Relaxed structures from a DFT study of a free-standing 1.74 nm thick (112) film of TaP (I41md); 16 atomic layers, unlike faces with the top one Ta-terminated

They can include metastable forms, forms that only their symmetry keeps from distorting, and reference structures, such as a clean host or a free molecule. Many lattices were held, and may come from another functional.

A film (16 P and 16 Ta atoms), relaxed in PBEsol:
32
Lattice="4.702 0 0 0 6.1641 0 0 0 30.6" pbc="T T F"
P 3.451 2.313 7.496
P 0.076 5.395 7.496
Ta 2.394 0.11 8.026
Ta 1.133 3.192 8.026
P 1.191 1.414 9.729
P 2.336 4.496 9.729
Ta 3.531 2.299 10.056
Ta 4.698 5.381 10.056
P 3.521 0.521 11.877
P 0.006 3.603 11.877
Ta 1.174 1.401 12.25
Ta 2.352 4.483 12.25
P 2.357 2.712 14.041
P 1.17 5.795 14.041
Ta 3.523 0.504 14.396
Ta 0.004 3.586 14.396
P 0.005 1.811 16.19
P 3.522 4.893 16.19
Ta 2.354 2.687 16.564
Ta 1.173 5.769 16.564
P 2.352 0.912 18.375
P 1.174 3.994 18.375
Ta 0.002 1.789 18.696
Ta 3.524 4.871 18.696
P 0.029 0.011 20.457
P 3.497 3.093 20.457
Ta 2.369 0.884 20.934
Ta 1.157 3.966 20.934
Ta 4.65 0.005 22.834
Ta 3.579 3.087 22.834
P 1.198 2.187 22.878
P 2.328 5.27 22.878

A film (16 P and 16 Ta atoms), relaxed in r2SCAN:
32
Lattice="4.702 0 0 0 6.1641 0 0 0 30.6" pbc="T T F"
P 3.432 2.309 7.427
P 0.095 5.391 7.427
Ta 2.397 0.108 7.977
Ta 1.129 3.19 7.977
P 1.192 1.41 9.685
P 2.334 4.492 9.685
Ta 3.53 2.297 10.012
Ta 4.698 5.38 10.012
P 3.525 0.517 11.852
P 0.001 3.599 11.852
Ta 1.178 1.4 12.225
Ta 2.349 4.482 12.225
P 2.353 2.709 14.033
P 1.174 5.791 14.033
Ta 3.527 0.503 14.389
Ta 4.701 3.585 14.389
P 0.001 1.809 16.199
P 3.525 4.891 16.199
Ta 2.35 2.688 16.571
Ta 1.177 5.77 16.571
P 2.349 0.912 18.398
P 1.177 3.994 18.398
Ta 4.701 1.792 18.723
Ta 3.528 4.874 18.723
P 0.023 0.015 20.502
P 3.503 3.097 20.502
Ta 2.364 0.892 20.974
Ta 1.162 3.974 20.974
Ta 4.658 0.004 22.884
P 1.19 2.196 22.948
Ta 3.57 3.086 22.884
P 2.337 5.278 22.948

A film (16 P and 16 Ta atoms, net moment 1.6 μB), relaxed in r2SCAN:
32
Lattice="4.702 0 0 0 6.1641 0 0 0 30.6" pbc="T T F"
P 3.431 2.307 7.427
P 0.095 5.389 7.427
Ta 2.398 0.106 7.977
Ta 1.129 3.188 7.977
P 1.192 1.408 9.685
P 2.334 4.49 9.685
Ta 3.531 2.295 10.012
Ta 4.698 5.378 10.012
P 3.525 0.516 11.852
P 0.002 3.598 11.852
Ta 1.179 1.399 12.225
Ta 2.348 4.481 12.225
P 2.353 2.709 14.033
P 1.174 5.791 14.033
Ta 3.527 0.503 14.388
Ta 4.701 3.585 14.388
P 0.002 1.809 16.2
P 3.525 4.891 16.2
Ta 2.349 2.688 16.57
Ta 1.177 5.77 16.57
P 2.347 0.91 18.398
P 1.18 3.992 18.398
Ta 4.697 1.792 18.724
Ta 3.532 4.874 18.724
P 0.019 0.012 20.507
P 3.507 3.095 20.507
Ta 2.356 0.891 20.971
Ta 1.17 3.973 20.971
Ta 4.652 0.012 22.889
P 1.204 2.202 22.943
Ta 3.576 3.094 22.889
P 2.323 5.285 22.943
